Relaxed structures from a DFT study of S substituting for Co at the coincidence interface of Si-terminated CoSi2(111) with N-terminated wurtzite AlN(000-1)

They can include metastable forms and reference structures, such as a clean host or a free molecule. Learned potentials proposed many of the starting structures, and made any amorphous part.

A periodic cell (Al52Co35N52SSi72), relaxed in r2SCAN with the first 53 atoms held:
212
Lattice="11.2757 0 0 -5.6379 9.765 0 -1.1469 0.1713 22.6088" pbc="T T T"
Co 1.336 0.037 0.411
Co 5.09 0.062 0.425
Co 3.143 3.246 0.444
Co -0.554 3.274 0.433
Co -2.417 6.636 0.377
Co 5.113 6.554 0.401
Co 3.284 9.759 0.373
Co 6.971 3.286 0.582
Si -0.534 5.492 1.172
Si 3.195 5.456 1.185
Si 1.358 8.713 1.197
Si 5.07 2.213 1.343
Si 8.859 2.172 1.307
Si 6.989 5.485 1.274
Si 5.119 8.709 1.316
Si -2.42 8.757 1.317
Si 1.305 2.182 1.351
N 0.176 6.709 19.482
N 4.488 2.232 19.63
N 7.559 2.936 19.614
N -0.649 3.712 19.625
N 2.351 4.533 19.625
N 5.415 5.24 19.62
N -2.798 5.924 19.609
N 3.19 7.514 19.621
N -2.012 8.928 19.637
N 0.988 9.7 19.614
N 9.715 0.719 19.677
N 1.488 1.466 19.693
N -5.023 8.213 19.681
Al 6.229 1.706 20.177
Al 4.09 4 20.186
Al 7.144 4.7 20.184
Al -1.04 5.482 20.207
Al 1.856 6.281 20.202
Al -0.272 8.388 20.196
Al 3.259 0.918 20.273
Al -1.973 2.517 20.271
Al 1.117 3.248 20.291
Al 4.889 6.96 20.266
Al -3.301 7.631 20.295
Al 2.716 9.279 20.291
Al 0.179 0.21 20.4
Si 0.177 4.501 22.486
Si -5.459 7.832 22.547
Si 2.111 7.807 22.468
Si -1.71 7.852 22.473
Si -1.66 1.294 22.553
Si 2.057 1.276 22.568
Si 5.848 1.311 22.583
Si 3.943 4.515 22.59
Si -3.594 4.557 22.588
Co 0.189 6.721 22.59
Si -2.427 6.575 2.734
Si 1.349 6.557 2.7
Si 5.099 6.562 2.746
Si 3.235 9.78 2.745
Si 1.335 0.021 2.784
Si 5.084 0.037 2.772
Si -0.535 3.254 2.765
Si 3.201 3.253 2.795
Si 6.965 3.266 2.84
Co -0.514 5.474 3.405
Co 3.204 5.472 3.436
Co 6.966 5.486 3.51
Co 1.34 8.705 3.476
Co 1.323 2.158 3.617
Co 5.076 2.17 3.624
Co 8.869 2.155 3.561
Co -2.431 8.72 3.584
Co 5.094 8.72 3.608
Si -2.407 4.378 4.13
Si 1.34 4.362 4.231
Si 5.082 4.384 4.252
Si -0.543 7.632 4.271
Si 3.208 7.626 4.311
Si -0.549 1.096 4.422
Si 3.192 1.089 4.448
Si 6.985 1.086 4.351
Si -4.309 7.644 4.359
Si -0.522 5.444 5.669
Si 3.211 5.45 5.709
Si 6.944 5.5 5.748
Si 8.871 2.12 5.819
Si 1.338 8.713 5.785
Si 1.323 2.098 5.9
Si 5.092 2.121 5.871
Si -2.443 8.704 5.862
Si 5.08 8.752 5.911
Co -2.424 4.375 6.358
Co 1.367 4.359 6.521
Co 5.081 4.41 6.57
Co -0.522 7.581 6.584
Co 3.16 7.593 6.652
Co -4.314 7.655 6.744
Co 7.038 1.071 6.776
Co 3.175 1.026 6.87
Co -0.594 1.107 6.917
Si 7.009 3.303 7.047
Si -0.572 3.37 7.098
Si -2.408 6.48 7.092
Si 1.293 6.495 7.108
Si 5.044 6.559 7.149
Si 3.23 3.234 7.188
Si -0.526 9.732 7.282
Si 3.193 9.642 7.576
Si -4.352 9.795 7.702
Si -2.501 4.162 8.631
Si 5.193 3.709 8.692
Si 1.481 3.962 8.699
Si 3.163 7.252 8.903
Si -0.84 7.375 8.892
Si 6.906 0.56 8.998
Si -4.652 7.663 8.991
Si -0.79 0.866 9.201
Co 7.11 2.777 9.226
Co -0.569 3.228 9.305
Co 5.184 5.896 9.269
Co -2.869 6.306 9.285
Co 3.382 2.528 9.374
Co -1.085 9.638 9.439
S 2.011 5.618 10.032
Co 2.831 9.116 10.139
Si -1.058 5.301 10.236
Si 5.455 1.797 10.349
Si 8.93 2.212 10.333
Si 6.976 4.824 10.26
Co -4.864 9.586 10.301
Si 1.152 2.368 10.425
Si 3.809 4.399 10.459
Si 4.83 7.766 10.547
Si -2.928 8.185 10.475
Si 0.53 8.52 10.463
Si 2.903 0.774 10.611
N 6.046 1.756 12.134
N 9.175 2.421 12.122
N 1.085 3.082 12.15
N 7.064 4.781 12.1
N -1.055 5.434 12.064
N 4.023 4.099 12.213
N 4.951 7.148 12.241
N -3.125 7.786 12.249
N -0.091 8.473 12.193
N 2.779 9.274 12.247
N 0.223 0.213 12.315
N 3.192 0.958 12.384
Al -0.686 3.638 12.642
Al 7.438 2.986 12.677
Al 5.347 5.357 12.746
Al -2.812 5.977 12.669
N 1.948 6.239 12.749
Al 9.748 0.673 12.752
Al 0.223 6.708 12.823
Al -4.927 8.296 12.831
Al 1.102 9.809 12.803
Al 4.411 2.305 12.855
Al 2.277 4.471 12.861
Al 3.181 7.565 12.876
Al -1.836 9.007 12.862
Al 1.456 1.404 12.95
N 7.521 2.982 14.592
N -0.686 3.705 14.569
N 5.369 5.26 14.643
N -2.86 5.958 14.584
N 9.739 0.744 14.669
N 4.5 2.258 14.717
N 2.338 4.383 14.736
N 0.086 6.749 14.708
N -4.968 8.226 14.714
N -1.949 9.001 14.72
N 1.048 9.776 14.687
N 1.476 1.458 14.792
N 3.277 7.564 14.765
Al 1.923 6.24 15.056
Al -1.998 2.479 15.214
Al 7.108 4.735 15.214
Al -1.144 5.446 15.217
Al 0.171 0.202 15.307
Al 3.218 0.976 15.318
Al 6.24 1.748 15.271
Al 1.022 3.205 15.31
Al 4.075 4.003 15.3
Al 4.975 7.014 15.295
Al -3.249 7.713 15.264
Al -0.236 8.498 15.288
Al 2.799 9.283 15.286
N -1.987 2.473 17.124
N 7.124 4.72 17.119
N -1.129 5.437 17.099
N 1.926 6.236 17.051
N 0.175 0.207 17.199
N 3.212 0.961 17.199
N 6.241 1.732 17.159
N 1.04 3.216 17.189
N 4.09 3.993 17.181
N 4.965 6.988 17.181
N -3.28 7.706 17.156
N -0.256 8.492 17.151
N 2.775 9.268 17.173
Al 0.194 6.709 17.612
Al 4.501 2.232 17.744
Al 7.562 2.966 17.719
Al -0.686 3.714 17.738
Al 2.333 4.516 17.709
Al 5.4 5.243 17.735
Al -2.832 5.956 17.72
Al 3.197 7.49 17.696
Al -1.991 8.96 17.747
Al 1.036 9.73 17.733
Al 9.722 0.723 17.776
Al 1.472 1.464 17.788
Al -5.014 8.226 17.782

A periodic cell (Al52Co35N52SSi72), relaxed in r2SCAN with the first 53 atoms held:
212
Lattice="11.2757 0 0 -5.6379 9.765 0 -1.1469 0.1713 22.6088" pbc="T T T"
Co 1.336 0.037 0.411
Co 5.09 0.062 0.425
Co 3.143 3.246 0.444
Co -0.554 3.274 0.433
Co -2.417 6.636 0.377
Co 5.113 6.554 0.401
Co 3.284 9.759 0.373
Co 6.971 3.286 0.582
Si -0.534 5.492 1.172
Si 3.195 5.456 1.185
Si 1.358 8.713 1.197
Si 5.07 2.213 1.343
Si 8.859 2.172 1.307
Si 6.989 5.485 1.274
Si 5.119 8.709 1.316
Si -2.42 8.757 1.317
Si 1.305 2.182 1.351
N 0.176 6.709 19.482
N 4.488 2.232 19.63
N 7.559 2.936 19.614
N -0.649 3.712 19.625
N 2.351 4.533 19.625
N 5.415 5.24 19.62
N -2.798 5.924 19.609
N 3.19 7.514 19.621
N -2.012 8.928 19.637
N 0.988 9.7 19.614
N 9.715 0.719 19.677
N 1.488 1.466 19.693
N -5.023 8.213 19.681
Al 6.229 1.706 20.177
Al 4.09 4 20.186
Al 7.144 4.7 20.184
Al -1.04 5.482 20.207
Al 1.856 6.281 20.202
Al -0.272 8.388 20.196
Al 3.259 0.918 20.273
Al -1.973 2.517 20.271
Al 1.117 3.248 20.291
Al 4.889 6.96 20.266
Al -3.301 7.631 20.295
Al 2.716 9.279 20.291
Al 0.179 0.21 20.4
Si 0.177 4.501 22.486
Si -5.459 7.832 22.547
Si 2.111 7.807 22.468
Si -1.71 7.852 22.473
Si -1.66 1.294 22.553
Si 2.057 1.276 22.568
Si 5.848 1.311 22.583
Si 3.943 4.515 22.59
Si -3.594 4.557 22.588
Co 0.189 6.721 22.59
Si 8.863 0.029 2.745
Si -2.42 6.553 2.732
Si 1.347 6.566 2.72
Si 1.333 0.033 2.784
Si 5.098 0.045 2.767
Si -0.558 3.277 2.764
Si 3.207 3.279 2.796
Si 6.979 3.282 2.836
Si 5.096 6.563 2.753
Co -0.511 5.478 3.439
Co 3.199 5.478 3.457
Co 6.967 5.478 3.521
Co -2.41 8.696 3.533
Co 1.34 8.723 3.487
Co 1.302 2.204 3.572
Co 5.109 2.195 3.608
Co 8.854 2.164 3.587
Co 5.083 8.736 3.576
Si -2.403 4.388 4.198
Si 3.194 1.112 4.28
Si 1.342 4.381 4.299
Si 5.072 4.394 4.296
Si -4.31 7.642 4.295
Si -0.526 7.629 4.305
Si 3.203 7.63 4.323
Si -0.551 1.119 4.403
Si 6.983 1.095 4.389
Si -0.5 5.496 5.742
Si 1.304 2.207 5.834
Si 3.191 5.479 5.758
Si 6.945 5.511 5.773
Si -2.41 8.663 5.771
Si 1.371 8.704 5.798
Si 8.847 2.147 5.861
Si 5.088 2.182 5.857
Si 5.041 8.767 5.853
Co -2.428 4.417 6.443
Co 3.128 1.091 6.5
Co 1.373 4.402 6.63
Co 5.065 4.416 6.637
Co 3.167 7.63 6.643
Co -4.332 7.689 6.613
Co -0.494 7.611 6.653
Co 7.02 1.069 6.949
Co -0.57 1.157 6.86
Si 7.007 3.34 7.114
Si -0.562 3.404 7.122
Si -2.463 6.535 7.192
Si 5.06 6.586 7.158
Si -0.523 9.751 7.186
Si 3.203 3.242 7.282
Si -4.35 9.759 7.371
Si 1.344 6.487 7.507
Si 3.278 9.66 7.592
S 3.463 0.467 8.532
Si 5.203 3.737 8.802
Si -2.393 4.195 8.768
Si 1.488 4.238 8.913
Si -4.488 7.399 8.867
Si -0.705 7.402 8.867
Si 3.247 7.351 8.901
Si -0.562 0.867 9.093
Si 7.146 0.566 9.208
Co 7.17 2.804 9.26
Co -0.477 3.141 9.307
Co 5.068 5.903 9.275
Co -2.554 6.341 9.437
Co 3.493 2.458 9.53
Co 3.394 9.363 10.1
Si 7.005 4.924 10.223
Co 1.706 6.16 10.154
Si 9.023 2.117 10.33
Si -0.673 5.271 10.281
Si 5.568 1.845 10.428
Si 3.588 4.527 10.418
Si 0.657 8.354 10.41
Si 1.247 2.355 10.466
Co -4.954 9.531 10.492
Si 5.007 7.685 10.575
Si -3.06 8.148 10.624
Si 2.928 0.68 10.766
N 9.205 2.399 12.13
N 7.071 4.777 12.083
N -1.021 5.384 12.107
N -0.087 8.481 12.108
N 6.079 1.77 12.187
N 1.096 3.054 12.187
N 3.992 4.105 12.188
N 1.933 6.208 12.237
N 2.798 9.259 12.221
N 4.954 7.096 12.275
N 0.222 0.187 12.429
N -3.185 7.729 12.37
N 3.199 0.937 12.508
Al 7.477 2.993 12.671
Al -0.674 3.6 12.673
Al 5.345 5.311 12.734
Al -2.795 5.927 12.676
Al 0.243 6.694 12.735
Al 9.744 0.654 12.783
Al 4.404 2.322 12.848
Al 2.259 4.479 12.803
Al 3.164 7.517 12.774
Al 1.11 9.8 12.771
Al -4.961 8.255 12.906
Al -1.836 8.962 12.861
Al 1.454 1.393 13.002
N 7.537 2.974 14.593
N -0.678 3.676 14.592
N 5.378 5.237 14.641
N -2.836 5.93 14.599
N 0.169 6.722 14.637
N 9.727 0.717 14.697
N 4.498 2.265 14.72
N 2.317 4.453 14.688
N 3.213 7.486 14.684
N -1.932 8.959 14.73
N 1.045 9.759 14.659
N 1.481 1.457 14.837
N -4.99 8.204 14.773
Al -1.998 2.46 15.231
Al 7.119 4.72 15.22
Al -1.115 5.432 15.195
Al 1.917 6.228 15.225
Al 0.168 0.194 15.326
Al 3.234 0.955 15.307
Al 6.243 1.742 15.252
Al 1.033 3.211 15.308
Al 4.068 4.006 15.281
Al 4.947 6.982 15.277
Al -3.249 7.686 15.266
Al -0.216 8.473 15.269
Al 2.786 9.243 15.255
N 6.246 1.721 17.148
N -1.985 2.467 17.136
N 7.124 4.712 17.125
N -1.114 5.439 17.084
N 1.925 6.231 17.109
N -0.247 8.474 17.136
N 0.175 0.203 17.214
N 3.221 0.949 17.195
N 1.052 3.22 17.187
N 4.081 3.989 17.169
N 4.945 6.978 17.169
N -3.278 7.694 17.161
N 2.776 9.245 17.152
Al 0.181 6.708 17.637
Al 4.505 2.223 17.737
Al 7.561 2.958 17.721
Al -0.681 3.71 17.736
Al 2.34 4.497 17.736
Al 5.397 5.236 17.732
Al -2.828 5.948 17.716
Al 3.206 7.493 17.725
Al -1.988 8.95 17.742
Al 1.039 9.721 17.727
Al 9.72 0.714 17.774
Al 1.479 1.456 17.783
Al -5.016 8.216 17.774

A periodic cell (Al52Co35N52SSi72), relaxed in r2SCAN with the first 53 atoms held:
212
Lattice="11.2757 0 0 -5.6379 9.765 0 -1.1469 0.1713 22.6088" pbc="T T T"
Co 1.336 0.037 0.411
Co 5.09 0.062 0.425
Co 3.143 3.246 0.444
Co -0.554 3.274 0.433
Co -2.417 6.636 0.377
Co 5.113 6.554 0.401
Co 3.284 9.759 0.373
Co 6.971 3.286 0.582
Si -0.534 5.492 1.172
Si 3.195 5.456 1.185
Si 1.358 8.713 1.197
Si 5.07 2.213 1.343
Si 8.859 2.172 1.307
Si 6.989 5.485 1.274
Si 5.119 8.709 1.316
Si -2.42 8.757 1.317
Si 1.305 2.182 1.351
N 0.176 6.709 19.482
N 4.488 2.232 19.63
N 7.559 2.936 19.614
N -0.649 3.712 19.625
N 2.351 4.533 19.625
N 5.415 5.24 19.62
N -2.798 5.924 19.609
N 3.19 7.514 19.621
N -2.012 8.928 19.637
N 0.988 9.7 19.614
N 9.715 0.719 19.677
N 1.488 1.466 19.693
N -5.023 8.213 19.681
Al 6.229 1.706 20.177
Al 4.09 4 20.186
Al 7.144 4.7 20.184
Al -1.04 5.482 20.207
Al 1.856 6.281 20.202
Al -0.272 8.388 20.196
Al 3.259 0.918 20.273
Al -1.973 2.517 20.271
Al 1.117 3.248 20.291
Al 4.889 6.96 20.266
Al -3.301 7.631 20.295
Al 2.716 9.279 20.291
Al 0.179 0.21 20.4
Si 0.177 4.501 22.486
Si -5.459 7.832 22.547
Si 2.111 7.807 22.468
Si -1.71 7.852 22.473
Si -1.66 1.294 22.553
Si 2.057 1.276 22.568
Si 5.848 1.311 22.583
Si 3.943 4.515 22.59
Si -3.594 4.557 22.588
Co 0.189 6.721 22.59
Si 5.101 6.549 2.75
Si -2.414 6.56 2.738
Si 1.355 6.551 2.709
Si 3.228 9.783 2.738
Si 1.345 0.024 2.78
Si 5.101 0.041 2.764
Si 3.212 3.247 2.799
Si -0.532 3.254 2.769
Si 6.984 3.253 2.841
Co -0.504 5.462 3.423
Co 3.206 5.451 3.441
Co 6.978 5.457 3.501
Co 1.341 8.706 3.467
Co 8.88 2.148 3.584
Co 1.331 2.16 3.627
Co 5.102 2.169 3.625
Co -2.404 8.72 3.555
Co 5.086 8.723 3.565
Si -2.395 4.37 4.179
Si 1.345 4.362 4.28
Si 5.086 4.373 4.278
Si -4.3 7.625 4.258
Si -0.527 7.617 4.272
Si 3.202 7.609 4.287
Si -0.539 1.089 4.402
Si 3.226 1.096 4.419
Si 6.998 1.076 4.381
Si -0.504 5.448 5.712
Si 3.201 5.432 5.725
Si 6.975 5.465 5.744
Si -2.379 8.691 5.817
Si 1.345 8.689 5.779
Si 5.05 8.737 5.84
Si 5.125 2.143 5.881
Si 8.904 2.111 5.853
Si 1.353 2.157 5.894
Co -2.397 4.367 6.429
Co -4.311 7.652 6.537
Co 1.356 4.377 6.601
Co 5.093 4.387 6.615
Co -0.499 7.575 6.582
Co 3.168 7.579 6.579
Co 7.073 1.044 6.828
Co 3.25 1.066 6.81
Co -0.548 1.065 6.987
Si 7.036 3.29 7.096
Si -2.427 6.504 7.124
Si 5.065 6.554 7.093
Si -0.54 3.338 7.153
Si 3.206 3.269 7.242
Si -4.259 9.743 7.212
Si -0.508 9.713 7.302
Si 1.307 6.479 7.392
Si 3.212 9.563 7.567
Si -2.37 4.078 8.73
Si -4.443 7.088 8.693
Si 5.259 3.687 8.772
Si 3.18 7.199 8.793
Si -0.644 7.298 8.838
Si 1.441 4.293 8.881
Si 6.929 0.489 9.053
Si -0.797 0.712 9.208
Co 5.049 5.832 9.216
Co 7.18 2.699 9.253
Co -0.465 2.96 9.346
Co 3.409 2.614 9.401
Co -2.543 6.2 9.356
Co -1.083 9.523 9.489
Co 1.381 6.369 10.027
S -4.932 8.957 10.009
Co 2.906 8.994 10.147
Si 7.007 4.865 10.181
Si -0.709 5.224 10.296
Si 5.451 1.78 10.359
Si 8.986 2.153 10.393
Si 3.603 4.558 10.386
Si -2.714 8.069 10.42
Si 1.314 2.545 10.513
Si 0.558 8.445 10.537
Si 4.736 7.51 10.553
Si 3.077 0.898 10.656
N 7.05 4.802 12.05
N 6.033 1.781 12.145
N -1.043 5.38 12.118
N 9.173 2.413 12.159
N 1.118 3.14 12.225
N 3.977 4.154 12.162
N 1.907 6.24 12.22
N -3.15 7.821 12.183
N -0.116 8.486 12.244
N 4.941 7.138 12.265
N 2.744 9.286 12.266
N 3.196 0.967 12.425
N 0.17 0.283 12.537
Al -2.815 5.98 12.612
Al 7.431 3.011 12.657
Al -0.687 3.611 12.699
Al 5.34 5.344 12.723
Al 9.71 0.673 12.828
Al 4.395 2.36 12.84
Al 2.264 4.542 12.825
Al 0.225 6.69 12.764
Al 3.122 7.551 12.791
Al -4.965 8.344 12.837
Al 1.072 9.837 12.823
Al -1.859 9.011 12.874
Al 1.45 1.434 12.984
N 7.51 3.001 14.583
N -0.694 3.689 14.606
N 5.365 5.26 14.625
N -2.853 5.974 14.551
N 9.673 0.741 14.734
N 4.483 2.289 14.71
N 2.317 4.488 14.701
N 0.157 6.729 14.662
N 3.198 7.508 14.694
N -4.987 8.21 14.72
N -1.966 8.99 14.726
N 1.019 9.791 14.699
N 1.5 1.499 14.828
Al -2.025 2.481 15.242
Al 7.108 4.752 15.2
Al -1.138 5.45 15.19
Al 1.906 6.25 15.246
Al 0.159 0.222 15.251
Al 3.223 0.985 15.325
Al 6.226 1.773 15.267
Al 1.029 3.236 15.311
Al 4.061 4.031 15.285
Al 4.943 7.009 15.262
Al -3.27 7.708 15.265
Al -0.241 8.489 15.267
Al 2.759 9.262 15.282
N -1.998 2.484 17.143
N 7.118 4.729 17.11
N -1.131 5.451 17.08
N 1.918 6.244 17.122
N -0.263 8.485 17.135
N 0.17 0.214 17.176
N 3.217 0.963 17.203
N 6.235 1.74 17.157
N 1.045 3.235 17.189
N 4.078 4.003 17.17
N 4.942 6.994 17.158
N -3.289 7.707 17.156
N 2.763 9.252 17.169
Al 0.169 6.718 17.635
Al 4.498 2.237 17.745
Al 7.554 2.975 17.724
Al -0.69 3.722 17.736
Al 2.334 4.507 17.739
Al 5.393 5.252 17.729
Al -2.838 5.961 17.718
Al 3.202 7.503 17.729
Al -1.998 8.961 17.745
Al 1.026 9.731 17.728
Al 9.718 0.723 17.763
Al 1.466 1.464 17.777
Al -5.025 8.236 17.768

A periodic cell (Al52Co35N52SSi72), relaxed in r2SCAN with the first 53 atoms held:
212
Lattice="11.2757 0 0 -5.6379 9.765 0 -1.1469 0.1713 22.6088" pbc="T T T"
Co 1.336 0.037 0.411
Co 5.09 0.062 0.425
Co 3.143 3.246 0.444
Co -0.554 3.274 0.433
Co -2.417 6.636 0.377
Co 5.113 6.554 0.401
Co 3.284 9.759 0.373
Co 6.971 3.286 0.582
Si -0.534 5.492 1.172
Si 3.195 5.456 1.185
Si 1.358 8.713 1.197
Si 5.07 2.213 1.343
Si 8.859 2.172 1.307
Si 6.989 5.485 1.274
Si 5.119 8.709 1.316
Si -2.42 8.757 1.317
Si 1.305 2.182 1.351
N 0.176 6.709 19.482
N 4.488 2.232 19.63
N 7.559 2.936 19.614
N -0.649 3.712 19.625
N 2.351 4.533 19.625
N 5.415 5.24 19.62
N -2.798 5.924 19.609
N 3.19 7.514 19.621
N -2.012 8.928 19.637
N 0.988 9.7 19.614
N 9.715 0.719 19.677
N 1.488 1.466 19.693
N -5.023 8.213 19.681
Al 6.229 1.706 20.177
Al 4.09 4 20.186
Al 7.144 4.7 20.184
Al -1.04 5.482 20.207
Al 1.856 6.281 20.202
Al -0.272 8.388 20.196
Al 3.259 0.918 20.273
Al -1.973 2.517 20.271
Al 1.117 3.248 20.291
Al 4.889 6.96 20.266
Al -3.301 7.631 20.295
Al 2.716 9.279 20.291
Al 0.179 0.21 20.4
Si 0.177 4.501 22.486
Si -5.459 7.832 22.547
Si 2.111 7.807 22.468
Si -1.71 7.852 22.473
Si -1.66 1.294 22.553
Si 2.057 1.276 22.568
Si 5.848 1.311 22.583
Si 3.943 4.515 22.59
Si -3.594 4.557 22.588
Co 0.189 6.721 22.59
Si 1.363 6.548 2.705
Si 5.098 6.533 2.737
Si -2.413 6.565 2.734
Si 3.239 9.765 2.744
Si 1.339 0.022 2.785
Si 5.096 0.031 2.775
Si -0.522 3.255 2.766
Si 3.226 3.265 2.793
Si 6.97 3.265 2.834
Co -0.493 5.462 3.418
Co 8.866 2.151 3.538
Co 3.207 5.463 3.488
Co 6.974 5.473 3.505
Co 1.353 8.691 3.484
Co 1.361 2.187 3.592
Co 5.099 2.168 3.628
Co -2.429 8.719 3.569
Co 5.092 8.674 3.567
Si -2.391 4.373 4.121
Si -0.523 1.084 4.306
Si 1.352 4.361 4.306
Si 5.093 4.373 4.291
Si -4.298 7.619 4.328
Si -0.538 7.617 4.256
Si 3.219 1.094 4.422
Si 6.994 1.065 4.354
Si 3.205 7.612 4.362
Si -0.478 5.442 5.706
Si 6.969 5.458 5.738
Si 8.893 2.094 5.779
Si 1.395 2.176 5.85
Si 3.202 5.453 5.792
Si -2.43 8.698 5.833
Si 1.331 8.658 5.808
Si 5.105 8.676 5.83
Si 5.125 2.123 5.878
Co -2.39 4.325 6.344
Co -0.55 7.575 6.539
Co -0.499 1.063 6.609
Co 5.131 4.39 6.622
Co 1.374 4.389 6.684
Co -4.305 7.606 6.708
Co 7.067 1.022 6.814
Co 3.223 1.057 6.815
Co 3.16 7.603 6.773
Si -0.552 3.288 7.079
Si 7.077 3.254 7.064
Si -2.407 6.438 7.067
Si 3.259 3.239 7.244
Si 5.037 6.542 7.178
Si -0.539 9.704 7.293
Si 3.314 9.735 7.285
Si 1.223 6.54 7.431
Si -4.291 9.767 7.401
Si -2.4 4.234 8.599
Si 5.343 3.601 8.713
Si -0.193 1.429 8.764
Si -0.921 7.445 8.792
Si 1.85 4.323 8.931
Si -4.686 7.75 8.914
Si 6.823 0.423 9.037
Si 3.132 7.014 9.057
Co 7.305 2.689 9.254
Co -0.302 3.633 9.326
Co 5.363 5.793 9.261
Co -2.945 6.341 9.281
Co 3.461 2.591 9.448
Co -1.2 9.649 9.444
Co 0.971 6.311 9.757
S 9.654 0.297 9.929
Si 9.226 2.474 10.345
Si 7.063 4.738 10.291
Si -1.092 5.497 10.346
Co -5.073 9.606 10.321
Si 5.531 1.788 10.37
Si 3.951 4.479 10.419
Si 1.246 2.581 10.471
Si 4.874 7.526 10.542
Si -3.029 8.236 10.473
Si 0.444 8.451 10.45
Si 2.814 0.819 10.602
N 9.244 2.484 12.148
N 7.076 4.765 12.124
N 6.051 1.775 12.151
N 1.086 3.123 12.204
N 4.029 4.14 12.191
N -1.137 5.478 12.16
N 1.881 6.227 12.246
N -3.199 7.816 12.243
N -0.151 8.502 12.194
N 0.187 0.231 12.347
N 4.928 7.113 12.263
N 3.15 0.977 12.374
N 2.726 9.276 12.455
Al 7.471 2.975 12.685
Al -0.681 3.699 12.707
Al -2.862 6.012 12.714
Al 9.706 0.681 12.778
Al 4.391 2.323 12.825
Al 2.27 4.535 12.786
Al 5.363 5.339 12.774
Al 0.215 6.727 12.763
Al 3.1 7.534 12.801
Al -4.985 8.314 12.844
Al 1.057 9.811 12.829
Al -1.885 9.023 12.852
Al 1.425 1.421 12.961
N 7.524 2.983 14.601
N -0.69 3.727 14.609
N -2.877 5.985 14.614
N 9.735 0.761 14.701
N 4.473 2.279 14.698
N 2.318 4.467 14.677
N 5.374 5.256 14.657
N 0.145 6.747 14.666
N 3.21 7.475 14.712
N -5.011 8.234 14.725
N -1.979 8.997 14.715
N 0.983 9.795 14.715
N 1.466 1.479 14.801
Al -2.002 2.485 15.239
Al 7.108 4.735 15.23
Al -1.141 5.473 15.209
Al 1.901 6.24 15.227
Al 2.766 9.265 15.188
Al 0.155 0.221 15.319
Al 3.207 0.985 15.313
Al 6.216 1.765 15.274
Al 1.026 3.235 15.298
Al 4.054 4.022 15.28
Al 4.936 7.007 15.283
Al -3.287 7.73 15.277
Al -0.257 8.499 15.278
N -1.993 2.482 17.141
N 7.117 4.724 17.129
N -1.133 5.455 17.093
N 1.912 6.238 17.114
N -0.272 8.486 17.144
N 2.766 9.258 17.127
N 0.17 0.215 17.207
N 3.208 0.967 17.195
N 6.23 1.743 17.162
N 1.044 3.231 17.18
N 4.074 4 17.167
N 4.945 6.993 17.172
N -3.296 7.715 17.164
Al 0.17 6.721 17.636
Al 4.494 2.237 17.744
Al 7.555 2.97 17.726
Al -0.688 3.723 17.735
Al 2.332 4.508 17.736
Al 5.389 5.248 17.732
Al -2.84 5.964 17.72
Al 3.195 7.51 17.712
Al -2.001 8.966 17.748
Al 1.032 9.73 17.714
Al 9.706 0.72 17.763
Al 1.466 1.47 17.787
Al -5.028 8.232 17.783
